Relaxed structures from a DFT study of an adlayer of atomic Ta on Si-terminated TaSi2(10-12)

They can include metastable forms and reference structures, such as a clean host or a free molecule. Learned potentials proposed many of the starting structures, and made any amorphous part.

A slab (Si60Ta36), relaxed in rev-vdW-DF2 with the first 45 atoms held:
96
Lattice="14.3049 0 0 -4.6427 10.6756 0 0 0 25" pbc="T T F"
Si 10.787 1.638 6
Si 6.519 2.264 6.038
Si -0.298 5.197 6
Si 9.74 5.822 6.038
Si 2.923 8.755 6
Si -1.344 9.381 6.038
Si 13.721 0.529 6.488
Si 2.636 4.087 6.488
Si 5.857 7.646 6.488
Ta 8.317 0.564 6.88
Si 4.068 1.101 6.86
Ta 11.538 4.123 6.88
Si 7.289 4.66 6.86
Ta 0.454 7.681 6.88
Si 10.509 8.218 6.86
Ta 0.257 3.004 7.31
Ta 3.478 6.563 7.31
Ta 6.698 10.121 7.31
Ta 1.67 0.107 7.74
Ta 4.891 3.665 7.74
Ta 8.112 7.224 7.74
Si 9.069 3.049 7.759
Si -2.015 6.607 7.759
Si 1.205 10.166 7.759
Si 12.182 1.921 8.132
Si 1.098 5.48 8.132
Si 4.319 9.038 8.132
Si 6.761 2.045 8.581
Si 2.493 2.671 8.62
Si 9.981 5.604 8.581
Si 5.714 6.229 8.62
Si -1.103 9.162 8.581
Si 8.935 9.788 8.62
Si 9.695 0.936 9.069
Si -1.389 4.494 9.069
Si 1.831 8.053 9.069
Si 0.042 1.508 9.442
Si 3.263 5.067 9.442
Si 6.483 8.625 9.442
Ta 4.291 0.971 9.461
Ta 7.512 4.53 9.461
Ta 10.733 8.088 9.461
Ta 10.536 3.411 9.891
Ta -0.548 6.97 9.891
Ta 2.672 10.528 9.891
Ta 11.939 0.49 10.318
Ta 0.854 4.048 10.318
Ta 4.075 7.607 10.318
Si 5.084 3.452 10.382
Si 8.305 7.011 10.382
Si -2.779 10.569 10.382
Si 8.128 2.311 10.775
Si 11.349 5.869 10.775
Si 0.265 9.428 10.775
Si 2.763 2.452 11.192
Si 12.786 3.063 11.166
Si 5.984 6.01 11.191
Si 1.702 6.621 11.166
Si 9.205 9.569 11.191
Si 4.923 10.18 11.166
Si 5.694 1.272 11.672
Si 8.915 4.83 11.672
Si -2.169 8.389 11.672
Ta 0.281 1.407 11.968
Si 10.295 1.859 11.979
Ta 3.501 4.966 11.968
Si -0.789 5.418 11.979
Ta 6.722 8.524 11.968
Si 2.432 8.976 11.979
Ta 3.256 0.298 12.653
Ta 6.477 3.857 12.653
Ta 9.698 7.415 12.652
Ta 8.009 0.725 12.931
Ta 11.229 4.284 12.931
Ta 0.145 7.842 12.931
Si 12.192 0.376 13.021
Si 1.108 3.936 13.021
Si 4.329 7.494 13.02
Si 3.527 2.863 13.642
Si 6.745 6.421 13.643
Si -4.336 9.981 13.642
Si 13.08 2.706 14.076
Si 1.996 6.265 14.076
Si 5.218 9.822 14.076
Ta 5.618 1.408 14.162
Ta 8.838 4.968 14.162
Ta -2.245 8.526 14.162
Ta 1.277 1.643 14.359
Ta 10.44 1.911 14.422
Ta 4.496 5.202 14.359
Ta -0.644 5.47 14.422
Ta 7.721 8.757 14.358
Ta 2.577 9.029 14.422
Si 7.903 2.656 14.686
Si 11.124 6.215 14.687
Si 0.04 9.773 14.687

A slab (Si60Ta36), relaxed in rev-vdW-DF2 with the first 45 atoms held:
96
Lattice="14.3049 0 0 -4.6427 10.6756 0 0 0 25" pbc="T T F"
Si 10.787 1.638 6
Si 6.519 2.264 6.038
Si -0.298 5.197 6
Si 9.74 5.822 6.038
Si 2.923 8.755 6
Si -1.344 9.381 6.038
Si 13.721 0.529 6.488
Si 2.636 4.087 6.488
Si 5.857 7.646 6.488
Ta 8.317 0.564 6.88
Si 4.068 1.101 6.86
Ta 11.538 4.123 6.88
Si 7.289 4.66 6.86
Ta 0.454 7.681 6.88
Si 10.509 8.218 6.86
Ta 0.257 3.004 7.31
Ta 3.478 6.563 7.31
Ta 6.698 10.121 7.31
Ta 1.67 0.107 7.74
Ta 4.891 3.665 7.74
Ta 8.112 7.224 7.74
Si 9.069 3.049 7.759
Si -2.015 6.607 7.759
Si 1.205 10.166 7.759
Si 12.182 1.921 8.132
Si 1.098 5.48 8.132
Si 4.319 9.038 8.132
Si 6.761 2.045 8.581
Si 2.493 2.671 8.62
Si 9.981 5.604 8.581
Si 5.714 6.229 8.62
Si -1.103 9.162 8.581
Si 8.935 9.788 8.62
Si 9.695 0.936 9.069
Si -1.389 4.494 9.069
Si 1.831 8.053 9.069
Si 0.042 1.508 9.442
Si 3.263 5.067 9.442
Si 6.483 8.625 9.442
Ta 4.291 0.971 9.461
Ta 7.512 4.53 9.461
Ta 10.733 8.088 9.461
Ta 10.536 3.411 9.891
Ta -0.548 6.97 9.891
Ta 2.672 10.528 9.891
Ta 11.939 0.49 10.318
Ta 0.855 4.049 10.318
Ta 4.076 7.607 10.318
Si 5.085 3.452 10.382
Si 8.306 7.011 10.382
Si -2.778 10.569 10.382
Si 8.128 2.31 10.776
Si 11.349 5.869 10.776
Si 0.265 9.427 10.776
Si 2.764 2.453 11.192
Si 12.786 3.063 11.166
Si 5.985 6.012 11.192
Si 1.703 6.622 11.166
Si 9.206 9.571 11.191
Si 4.923 10.18 11.167
Si 5.694 1.272 11.671
Si 8.915 4.83 11.671
Si -2.169 8.389 11.671
Ta 0.281 1.409 11.968
Si 10.294 1.859 11.979
Ta 3.502 4.966 11.968
Si -0.79 5.418 11.979
Ta 6.723 8.524 11.969
Si 2.431 8.976 11.979
Ta 3.254 0.3 12.654
Ta 6.475 3.858 12.653
Ta 9.697 7.417 12.652
Ta 8.008 0.724 12.932
Ta 11.229 4.284 12.932
Ta 0.145 7.841 12.932
Si 12.191 0.378 13.02
Si 1.108 3.939 13.018
Si 4.329 7.495 13.019
Si 3.524 2.864 13.645
Si 6.743 6.424 13.645
Si -4.334 9.984 13.642
Si 13.077 2.706 14.075
Si 1.995 6.263 14.075
Si 5.217 9.821 14.074
Ta 5.617 1.41 14.161
Ta 8.837 4.97 14.161
Ta -2.245 8.527 14.162
Ta 1.27 1.65 14.36
Ta 10.439 1.909 14.422
Ta 4.494 5.202 14.36
Ta -0.644 5.468 14.422
Ta 7.722 8.76 14.358
Ta 2.578 9.027 14.422
Si 7.902 2.659 14.685
Si 11.123 6.216 14.686
Si 0.04 9.774 14.685

A slab (Si60Ta36), relaxed in rev-vdW-DF2 with the first 45 atoms held:
96
Lattice="14.3049 0 0 -4.6427 10.6756 0 0 0 25" pbc="T T F"
Si 10.787 1.638 6
Si 6.519 2.264 6.038
Si -0.298 5.197 6
Si 9.74 5.822 6.038
Si 2.923 8.755 6
Si -1.344 9.381 6.038
Si 13.721 0.529 6.488
Si 2.636 4.087 6.488
Si 5.857 7.646 6.488
Ta 8.317 0.564 6.88
Si 4.068 1.101 6.86
Ta 11.538 4.123 6.88
Si 7.289 4.66 6.86
Ta 0.454 7.681 6.88
Si 10.509 8.218 6.86
Ta 0.257 3.004 7.31
Ta 3.478 6.563 7.31
Ta 6.698 10.121 7.31
Ta 1.67 0.107 7.74
Ta 4.891 3.665 7.74
Ta 8.112 7.224 7.74
Si 9.069 3.049 7.759
Si -2.015 6.607 7.759
Si 1.205 10.166 7.759
Si 12.182 1.921 8.132
Si 1.098 5.48 8.132
Si 4.319 9.038 8.132
Si 6.761 2.045 8.581
Si 2.493 2.671 8.62
Si 9.981 5.604 8.581
Si 5.714 6.229 8.62
Si -1.103 9.162 8.581
Si 8.935 9.788 8.62
Si 9.695 0.936 9.069
Si -1.389 4.494 9.069
Si 1.831 8.053 9.069
Si 0.042 1.508 9.442
Si 3.263 5.067 9.442
Si 6.483 8.625 9.442
Ta 4.291 0.971 9.461
Ta 7.512 4.53 9.461
Ta 10.733 8.088 9.461
Ta 10.536 3.411 9.891
Ta -0.548 6.97 9.891
Ta 2.672 10.528 9.891
Ta 11.951 0.489 10.314
Si 5.069 3.464 10.337
Ta 0.851 4.058 10.323
Si 8.277 6.991 10.35
Ta 4.078 7.613 10.306
Si -2.779 10.577 10.372
Si 8.163 2.301 10.724
Si 11.329 5.862 10.788
Si 0.281 9.436 10.756
Si 2.759 2.449 11.191
Si 12.77 3.072 11.188
Si 5.981 6.013 11.184
Si 1.693 6.622 11.161
Si 9.159 9.548 11.229
Si 4.943 10.154 11.193
Si -2.152 8.417 11.648
Si 5.681 1.262 11.676
Si 8.878 4.821 11.749
Ta 3.506 4.972 11.946
Ta 0.293 1.431 11.959
Si 10.317 1.845 11.962
Si -0.812 5.404 11.988
Si 2.439 9.016 12.009
Ta 6.722 8.478 12.09
Ta 9.781 7.341 12.51
Ta 6.37 3.842 12.626
Ta 3.242 0.3 12.669
Ta 8.008 0.785 12.888
Ta 11.173 4.271 12.92
Si 4.228 7.413 12.923
Ta 0.112 7.874 12.894
Si 12.113 0.351 12.952
Si 1.144 3.982 13.038
Si 7.454 6.342 13.348
Si -4.073 9.979 13.427
Si 3.567 2.862 13.595
Si 13.085 2.752 14.043
Si 8.544 3.27 13.981
Si 5.2 9.948 14.011
Si 1.856 6.379 14.063
Ta 5.714 1.522 14.159
Ta -2.16 8.557 14.175
Ta 1.232 1.713 14.359
Ta 10.587 1.847 14.421
Ta -0.661 5.486 14.429
Ta 2.666 9.089 14.449
Si 11.174 6.27 14.504
Ta 4.152 5.325 14.587
Si 0.128 9.844 14.628
Ta 5.774 7.536 14.857
Ta 6.637 4.777 15.129

A slab (Si60Ta39), relaxed in rev-vdW-DF2 with the first 45 atoms held:
99
Lattice="14.3049 0 0 -4.6427 10.6756 0 0 0 25" pbc="T T F"
Si 10.787 1.638 6
Si 6.519 2.264 6.038
Si -0.298 5.197 6
Si 9.74 5.822 6.038
Si 2.923 8.755 6
Si -1.344 9.381 6.038
Si 13.721 0.529 6.488
Si 2.636 4.087 6.488
Si 5.857 7.646 6.488
Ta 8.317 0.564 6.88
Si 4.068 1.101 6.86
Ta 11.538 4.123 6.88
Si 7.289 4.66 6.86
Ta 0.454 7.681 6.88
Si 10.509 8.218 6.86
Ta 0.257 3.004 7.31
Ta 3.478 6.563 7.31
Ta 6.698 10.121 7.31
Ta 1.67 0.107 7.74
Ta 4.891 3.665 7.74
Ta 8.112 7.224 7.74
Si 9.069 3.049 7.759
Si -2.015 6.607 7.759
Si 1.205 10.166 7.759
Si 12.182 1.921 8.132
Si 1.098 5.48 8.132
Si 4.319 9.038 8.132
Si 6.761 2.045 8.581
Si 2.493 2.671 8.62
Si 9.981 5.604 8.581
Si 5.714 6.229 8.62
Si -1.103 9.162 8.581
Si 8.935 9.788 8.62
Si 9.695 0.936 9.069
Si -1.389 4.494 9.069
Si 1.831 8.053 9.069
Si 0.042 1.508 9.442
Si 3.263 5.067 9.442
Si 6.483 8.625 9.442
Ta 4.291 0.971 9.461
Ta 7.512 4.53 9.461
Ta 10.733 8.088 9.461
Ta 10.536 3.411 9.891
Ta -0.548 6.97 9.891
Ta 2.672 10.528 9.891
Ta 11.943 0.492 10.292
Si 5.031 3.451 10.335
Ta 0.859 4.051 10.292
Si 8.251 7.01 10.335
Ta 4.08 7.609 10.292
Si -2.833 10.568 10.335
Si 8.156 2.312 10.717
Si 11.377 5.87 10.717
Si 0.293 9.428 10.717
Si 2.748 2.451 11.24
Si 12.774 3.087 11.223
Si 5.969 6.01 11.24
Si 1.69 6.646 11.223
Si 9.19 9.568 11.239
Si 4.911 10.204 11.223
Si 5.646 1.347 11.763
Si 8.867 4.906 11.763
Si -2.217 8.464 11.763
Ta 0.273 1.389 12.001
Si 10.316 1.887 12.004
Ta 3.494 4.948 12.001
Si -0.768 5.445 12.004
Ta 6.715 8.507 12.001
Si 2.453 9.004 12.004
Ta 3.304 0.204 12.449
Ta 6.525 3.763 12.449
Ta 9.745 7.321 12.449
Si 12.133 0.279 12.876
Ta 7.926 0.864 12.879
Si 1.049 3.838 12.875
Ta 11.147 4.422 12.879
Si 4.27 7.396 12.876
Ta 0.063 7.981 12.879
Si 4.171 2.736 13.511
Si 7.392 6.295 13.51
Si -3.692 9.853 13.511
Si 8.727 3.295 13.767
Si -2.357 6.854 13.767
Si 0.863 10.412 13.767
Si -1.271 2.99 13.877
Si 1.949 6.549 13.877
Si 5.17 10.107 13.877
Ta 1.744 1.657 14.353
Ta 4.965 5.215 14.354
Ta 8.186 8.774 14.354
Ta 10.726 1.823 14.527
Ta -0.358 5.382 14.527
Ta 2.863 8.94 14.527
Ta 13.452 0.72 14.985
Ta 2.367 4.278 14.985
Ta 5.589 7.837 14.985
Ta 0.145 3.057 16.037
Ta 3.365 6.615 16.036
Ta 6.586 10.173 16.037

A slab (Si60Ta39), relaxed in rev-vdW-DF2 with the first 45 atoms held:
99
Lattice="14.3049 0 0 -4.6427 10.6756 0 0 0 25" pbc="T T F"
Si 10.787 1.638 6
Si 6.519 2.264 6.038
Si -0.298 5.197 6
Si 9.74 5.822 6.038
Si 2.923 8.755 6
Si -1.344 9.381 6.038
Si 13.721 0.529 6.488
Si 2.636 4.087 6.488
Si 5.857 7.646 6.488
Ta 8.317 0.564 6.88
Si 4.068 1.101 6.86
Ta 11.538 4.123 6.88
Si 7.289 4.66 6.86
Ta 0.454 7.681 6.88
Si 10.509 8.218 6.86
Ta 0.257 3.004 7.31
Ta 3.478 6.563 7.31
Ta 6.698 10.121 7.31
Ta 1.67 0.107 7.74
Ta 4.891 3.665 7.74
Ta 8.112 7.224 7.74
Si 9.069 3.049 7.759
Si -2.015 6.607 7.759
Si 1.205 10.166 7.759
Si 12.182 1.921 8.132
Si 1.098 5.48 8.132
Si 4.319 9.038 8.132
Si 6.761 2.045 8.581
Si 2.493 2.671 8.62
Si 9.981 5.604 8.581
Si 5.714 6.229 8.62
Si -1.103 9.162 8.581
Si 8.935 9.788 8.62
Si 9.695 0.936 9.069
Si -1.389 4.494 9.069
Si 1.831 8.053 9.069
Si 0.042 1.508 9.442
Si 3.263 5.067 9.442
Si 6.483 8.625 9.442
Ta 4.291 0.971 9.461
Ta 7.512 4.53 9.461
Ta 10.733 8.088 9.461
Ta 10.536 3.411 9.891
Ta -0.548 6.97 9.891
Ta 2.672 10.528 9.891
Ta 11.944 0.491 10.281
Si 5.037 3.444 10.327
Ta 0.857 4.054 10.295
Ta 4.078 7.598 10.294
Si -2.826 10.556 10.334
Si 8.267 7.016 10.354
Si 8.158 2.302 10.719
Si 0.292 9.428 10.711
Si 11.359 5.878 10.756
Si 2.765 2.443 11.211
Si 12.767 3.093 11.166
Si 5.97 6.005 11.248
Si 1.69 6.637 11.207
Si 9.208 9.574 11.228
Si 4.901 10.181 11.219
Si 5.667 1.318 11.761
Si 8.871 4.928 11.803
Si -2.248 8.467 11.774
Ta 0.3 1.408 12.004
Si 10.33 1.897 11.999
Ta 3.502 4.935 11.997
Si -0.766 5.477 11.998
Ta 6.714 8.521 12.003
Si 2.46 8.984 11.995
Ta 3.308 0.204 12.449
Ta 6.554 3.734 12.424
Ta 9.698 7.368 12.524
Si 12.192 0.365 12.822
Ta 7.968 0.822 12.891
Si 1.109 3.858 12.859
Si 4.26 7.341 12.892
Ta 0.049 7.994 12.865
Ta 11.169 4.417 12.963
Si 4.163 2.703 13.478
Si -1.077 2.954 13.619
Si 7.389 6.355 13.579
Si -3.848 9.827 13.603
Si 8.718 3.24 13.776
Si 1.93 6.522 13.826
Si -2.349 6.886 13.785
Si 0.871 10.404 13.762
Si 5.192 10.028 14.048
Ta 5.025 5.113 14.337
Ta 1.763 1.608 14.352
Ta 7.814 9.018 14.407
Ta 10.755 1.819 14.507
Ta -0.401 5.345 14.538
Ta 2.837 8.884 14.514
Ta 13.478 0.878 15.008
Ta 2.42 4.271 14.972
Ta 5.475 7.697 15.036
Ta 12.21 3.535 15.862
Ta 3.299 6.545 16.027
Ta 0.356 3.095 16.229

A slab (Si60Ta39), relaxed in rev-vdW-DF2 with the first 45 atoms held:
99
Lattice="14.3049 0 0 -4.6427 10.6756 0 0 0 25" pbc="T T F"
Si 10.787 1.638 6
Si 6.519 2.264 6.038
Si -0.298 5.197 6
Si 9.74 5.822 6.038
Si 2.923 8.755 6
Si -1.344 9.381 6.038
Si 13.721 0.529 6.488
Si 2.636 4.087 6.488
Si 5.857 7.646 6.488
Ta 8.317 0.564 6.88
Si 4.068 1.101 6.86
Ta 11.538 4.123 6.88
Si 7.289 4.66 6.86
Ta 0.454 7.681 6.88
Si 10.509 8.218 6.86
Ta 0.257 3.004 7.31
Ta 3.478 6.563 7.31
Ta 6.698 10.121 7.31
Ta 1.67 0.107 7.74
Ta 4.891 3.665 7.74
Ta 8.112 7.224 7.74
Si 9.069 3.049 7.759
Si -2.015 6.607 7.759
Si 1.205 10.166 7.759
Si 12.182 1.921 8.132
Si 1.098 5.48 8.132
Si 4.319 9.038 8.132
Si 6.761 2.045 8.581
Si 2.493 2.671 8.62
Si 9.981 5.604 8.581
Si 5.714 6.229 8.62
Si -1.103 9.162 8.581
Si 8.935 9.788 8.62
Si 9.695 0.936 9.069
Si -1.389 4.494 9.069
Si 1.831 8.053 9.069
Si 0.042 1.508 9.442
Si 3.263 5.067 9.442
Si 6.483 8.625 9.442
Ta 4.291 0.971 9.461
Ta 7.512 4.53 9.461
Ta 10.733 8.088 9.461
Ta 10.536 3.411 9.891
Ta -0.548 6.97 9.891
Ta 2.672 10.528 9.891
Ta 11.94 0.489 10.351
Si 5.03 3.445 10.359
Ta 0.856 4.048 10.351
Si 8.251 7.004 10.359
Ta 4.077 7.606 10.351
Si -2.834 10.562 10.359
Si 8.158 2.302 10.703
Si 11.378 5.861 10.703
Si 0.294 9.419 10.703
Si 2.763 2.463 11.182
Si 12.793 3.041 11.207
Si 5.984 6.021 11.183
Si 1.709 6.6 11.207
Si 9.205 9.58 11.182
Si 4.929 10.158 11.207
Si 5.709 1.29 11.616
Si 8.93 4.848 11.616
Si -2.154 8.407 11.616
Si 10.297 1.937 12.005
Si -0.787 5.496 12.005
Si 2.433 9.055 12.005
Ta 0.261 1.354 12.118
Ta 3.482 4.912 12.118
Ta 6.703 8.471 12.118
Ta 3.367 0.209 12.4
Ta 6.587 3.768 12.4
Ta 9.808 7.327 12.4
Ta 7.963 0.857 12.865
Ta 11.183 4.415 12.865
Ta 0.099 7.974 12.865
Si 12.087 0.36 13.046
Si 1.003 3.919 13.046
Si 4.224 7.477 13.046
Si 3.297 2.707 13.614
Si 6.517 6.265 13.614
Si 9.737 9.823 13.614
Si 13.05 2.619 13.942
Si 1.966 6.178 13.942
Si 5.186 9.737 13.941
Ta 5.494 1.304 14.166
Ta 8.715 4.862 14.166
Ta -2.37 8.421 14.166
Ta 10.24 1.958 14.529
Ta -0.844 5.516 14.529
Ta 2.376 9.075 14.529
Ta 2.025 0.601 14.572
Ta 5.247 4.159 14.573
Ta 8.468 7.716 14.573
Si 7.483 2.762 14.921
Si 10.704 6.321 14.921
Si -0.381 9.88 14.92
Ta 8.341 0.376 15.527
Ta 11.562 3.934 15.527
Ta 0.477 7.493 15.527

A slab (Si60Ta42), relaxed in rev-vdW-DF2 with the first 45 atoms held:
102
Lattice="14.3049 0 0 -4.6427 10.6756 0 0 0 25" pbc="T T F"
Si 10.787 1.638 6
Si 6.519 2.264 6.038
Si -0.298 5.197 6
Si 9.74 5.822 6.038
Si 2.923 8.755 6
Si -1.344 9.381 6.038
Si 13.721 0.529 6.488
Si 2.636 4.087 6.488
Si 5.857 7.646 6.488
Ta 8.317 0.564 6.88
Si 4.068 1.101 6.86
Ta 11.538 4.123 6.88
Si 7.289 4.66 6.86
Ta 0.454 7.681 6.88
Si 10.509 8.218 6.86
Ta 0.257 3.004 7.31
Ta 3.478 6.563 7.31
Ta 6.698 10.121 7.31
Ta 1.67 0.107 7.74
Ta 4.891 3.665 7.74
Ta 8.112 7.224 7.74
Si 9.069 3.049 7.759
Si -2.015 6.607 7.759
Si 1.205 10.166 7.759
Si 12.182 1.921 8.132
Si 1.098 5.48 8.132
Si 4.319 9.038 8.132
Si 6.761 2.045 8.581
Si 2.493 2.671 8.62
Si 9.981 5.604 8.581
Si 5.714 6.229 8.62
Si -1.103 9.162 8.581
Si 8.935 9.788 8.62
Si 9.695 0.936 9.069
Si -1.389 4.494 9.069
Si 1.831 8.053 9.069
Si 0.042 1.508 9.442
Si 3.263 5.067 9.442
Si 6.483 8.625 9.442
Ta 4.291 0.971 9.461
Ta 7.512 4.53 9.461
Ta 10.733 8.088 9.461
Ta 10.536 3.411 9.891
Ta -0.548 6.97 9.891
Ta 2.672 10.528 9.891
Ta 11.925 0.491 10.317
Ta 0.841 4.049 10.317
Ta 4.062 7.608 10.316
Si 5.072 3.427 10.357
Si 8.293 6.985 10.357
Si -2.791 10.544 10.357
Si 8.156 2.334 10.778
Si 11.377 5.893 10.778
Si 0.293 9.451 10.778
Si 2.711 2.442 11.116
Si 5.931 6 11.116
Si 9.152 9.559 11.116
Si 12.781 3.035 11.223
Si 1.696 6.594 11.223
Si 4.917 10.152 11.223
Si 5.713 1.378 11.687
Si 8.934 4.937 11.687
Si -2.15 8.495 11.687
Ta 0.276 1.283 11.959
Ta 3.495 4.842 11.959
Ta 6.717 8.4 11.96
Si 10.298 1.932 12.078
Si -0.786 5.49 12.078
Si 2.435 9.049 12.077
Ta 3.384 0.379 12.501
Ta 6.605 3.937 12.501
Ta 9.826 7.496 12.501
Si 11.978 0.304 12.974
Ta 7.954 0.858 12.977
Si 0.894 3.862 12.974
Ta 11.174 4.417 12.978
Si 4.116 7.421 12.974
Ta 0.09 7.975 12.977
Si 2.891 2.811 13.746
Si 6.112 6.37 13.747
Si 9.333 9.928 13.746
Ta 5.336 2.256 14.206
Ta 8.557 5.813 14.206
Ta -2.528 9.372 14.206
Ta 0.688 1.641 14.541
Ta 3.91 5.198 14.541
Ta 7.129 8.759 14.541
Ta 10.329 1.541 14.595
Si 8.255 3.01 14.55
Ta -0.755 5.1 14.595
Si -2.83 6.569 14.551
Ta 2.465 8.658 14.594
Si 0.391 10.127 14.55
Si 12.576 2.778 15.169
Si 1.492 6.336 15.169
Si 4.712 9.895 15.169
Ta 7.26 0.664 15.54
Ta 3.205 0.948 15.466
Ta 10.481 4.222 15.54
Ta 6.427 4.506 15.467
Ta -0.603 7.78 15.54
Ta 9.646 8.065 15.466

A slab (Si60Ta42), relaxed in rev-vdW-DF2 with the first 45 atoms held:
102
Lattice="14.3049 0 0 -4.6427 10.6756 0 0 0 25" pbc="T T F"
Si 10.787 1.638 6
Si 6.519 2.264 6.038
Si -0.298 5.197 6
Si 9.74 5.822 6.038
Si 2.923 8.755 6
Si -1.344 9.381 6.038
Si 13.721 0.529 6.488
Si 2.636 4.087 6.488
Si 5.857 7.646 6.488
Ta 8.317 0.564 6.88
Si 4.068 1.101 6.86
Ta 11.538 4.123 6.88
Si 7.289 4.66 6.86
Ta 0.454 7.681 6.88
Si 10.509 8.218 6.86
Ta 0.257 3.004 7.31
Ta 3.478 6.563 7.31
Ta 6.698 10.121 7.31
Ta 1.67 0.107 7.74
Ta 4.891 3.665 7.74
Ta 8.112 7.224 7.74
Si 9.069 3.049 7.759
Si -2.015 6.607 7.759
Si 1.205 10.166 7.759
Si 12.182 1.921 8.132
Si 1.098 5.48 8.132
Si 4.319 9.038 8.132
Si 6.761 2.045 8.581
Si 2.493 2.671 8.62
Si 9.981 5.604 8.581
Si 5.714 6.229 8.62
Si -1.103 9.162 8.581
Si 8.935 9.788 8.62
Si 9.695 0.936 9.069
Si -1.389 4.494 9.069
Si 1.831 8.053 9.069
Si 0.042 1.508 9.442
Si 3.263 5.067 9.442
Si 6.483 8.625 9.442
Ta 4.291 0.971 9.461
Ta 7.512 4.53 9.461
Ta 10.733 8.088 9.461
Ta 10.536 3.411 9.891
Ta -0.548 6.97 9.891
Ta 2.672 10.528 9.891
Ta 11.935 0.484 10.327
Ta 0.874 4.033 10.307
Si 8.272 7.01 10.322
Ta 4.092 7.608 10.304
Si 5.069 3.432 10.367
Si -2.844 10.553 10.391
Si 8.102 2.345 10.749
Si 11.38 5.873 10.69
Si 0.251 9.44 10.733
Si 1.757 6.572 11.121
Si 2.763 2.47 11.243
Si 12.803 3.028 11.194
Si 5.974 6.007 11.214
Si 4.912 10.178 11.159
Si 9.181 9.564 11.339
Si 5.629 1.269 11.688
Si 8.855 4.774 11.664
Si -2.192 8.398 11.696
Si 2.429 9.002 11.948
Si 10.271 1.925 12.01
Ta 3.608 4.978 12.025
Si -0.782 5.42 11.982
Ta 6.686 8.531 12.013
Ta 0.283 1.399 12.088
Ta 9.787 7.217 12.404
Ta 3.181 0.282 12.61
Ta 6.459 3.79 12.57
Ta 0.138 7.8 12.746
Ta 7.974 0.781 12.813
Ta 11.205 4.403 12.819
Si 1.272 4.093 12.934
Si 12.035 0.258 12.962
Si 4.284 7.516 12.964
Si 6.971 6.47 13.436
Si 3.602 2.843 13.71
Si 12.93 2.886 14.02
Si 2.037 6.331 14.014
Si 5.212 9.884 14.054
Ta 8.893 5.101 14.202
Ta 8.662 8.663 14.209
Ta 5.775 1.348 14.288
Ta -2.266 8.179 14.282
Si 0.035 9.692 14.305
Si -3.638 10.415 14.251
Ta 2.565 9.07 14.436
Ta 10.443 1.948 14.516
Ta -0.49 5.397 14.513
Ta 1.018 2.26 14.666
Si 7.859 2.823 14.666
Ta 13.054 0.668 15.176
Ta 3.226 0.713 15.383
Ta 11.334 4.597 15.567
Si 10.098 6.93 15.613
Ta 8.281 0.567 15.722
Ta 0.382 7.653 15.75
Ta 1.178 10.29 16.486
Ta -1.827 6.615 16.651

A slab (Si60Ta42), relaxed in rev-vdW-DF2 with the first 45 atoms held:
102
Lattice="14.3049 0 0 -4.6427 10.6756 0 0 0 25" pbc="T T F"
Si 10.787 1.638 6
Si 6.519 2.264 6.038
Si -0.298 5.197 6
Si 9.74 5.822 6.038
Si 2.923 8.755 6
Si -1.344 9.381 6.038
Si 13.721 0.529 6.488
Si 2.636 4.087 6.488
Si 5.857 7.646 6.488
Ta 8.317 0.564 6.88
Si 4.068 1.101 6.86
Ta 11.538 4.123 6.88
Si 7.289 4.66 6.86
Ta 0.454 7.681 6.88
Si 10.509 8.218 6.86
Ta 0.257 3.004 7.31
Ta 3.478 6.563 7.31
Ta 6.698 10.121 7.31
Ta 1.67 0.107 7.74
Ta 4.891 3.665 7.74
Ta 8.112 7.224 7.74
Si 9.069 3.049 7.759
Si -2.015 6.607 7.759
Si 1.205 10.166 7.759
Si 12.182 1.921 8.132
Si 1.098 5.48 8.132
Si 4.319 9.038 8.132
Si 6.761 2.045 8.581
Si 2.493 2.671 8.62
Si 9.981 5.604 8.581
Si 5.714 6.229 8.62
Si -1.103 9.162 8.581
Si 8.935 9.788 8.62
Si 9.695 0.936 9.069
Si -1.389 4.494 9.069
Si 1.831 8.053 9.069
Si 0.042 1.508 9.442
Si 3.263 5.067 9.442
Si 6.483 8.625 9.442
Ta 4.291 0.971 9.461
Ta 7.512 4.53 9.461
Ta 10.733 8.088 9.461
Ta 10.536 3.411 9.891
Ta -0.548 6.97 9.891
Ta 2.672 10.528 9.891
Ta 11.94 0.482 10.329
Ta 0.847 4.027 10.304
Ta 4.085 7.587 10.32
Si 5.076 3.441 10.383
Si 8.292 7.012 10.37
Si -2.8 10.547 10.36
Si 11.355 5.889 10.749
Si 8.114 2.325 10.778
Si 0.29 9.442 10.756
Si 2.747 2.442 11.109
Si 1.728 6.591 11.111
Si 12.786 3.042 11.173
Si 5.979 6.001 11.187
Si 9.207 9.573 11.182
Si 4.921 10.17 11.192
Si 8.924 4.86 11.655
Si -2.18 8.412 11.687
Si 5.664 1.336 11.75
Ta 0.279 1.396 11.966
Si 10.277 1.876 11.995
Ta 3.479 4.936 11.983
Si -0.796 5.407 11.991
Ta 6.725 8.51 11.995
Si 2.472 8.961 12.006
Ta 3.201 0.314 12.575
Ta 6.554 3.852 12.577
Ta 9.695 7.408 12.607
Ta 0.167 7.773 12.824
Ta 8.002 0.75 12.911
Ta 11.221 4.324 12.883
Si 12.18 0.297 13.036
Si 1.086 3.936 13.011
Si 4.374 7.336 13.061
Si 3.364 2.831 13.484
Si 6.707 6.377 13.608
Si -4.307 9.98 13.585
Si 13.094 2.583 14.03
Si 0.371 9.921 14.117
Ta 8.928 5.113 14.168
Ta -2.075 8.679 14.246
Si 5.292 9.74 14.192
Ta 5.618 1.691 14.437
Ta 4.605 4.909 14.437
Si 2.031 6.123 14.393
Ta 7.889 8.601 14.354
Ta 1.313 1.609 14.516
Ta 10.437 1.886 14.495
Ta -0.631 5.45 14.502
Ta 2.704 8.803 14.52
Si 7.936 2.841 14.676
Si 11.095 6.396 14.75
Ta 11.664 4.027 15.59
Ta 8.189 0.519 15.657
Ta 0.261 7.882 15.707
Ta 3.379 0.129 15.867
Ta 3.626 2.707 15.962
Ta 1.257 10.25 16.539
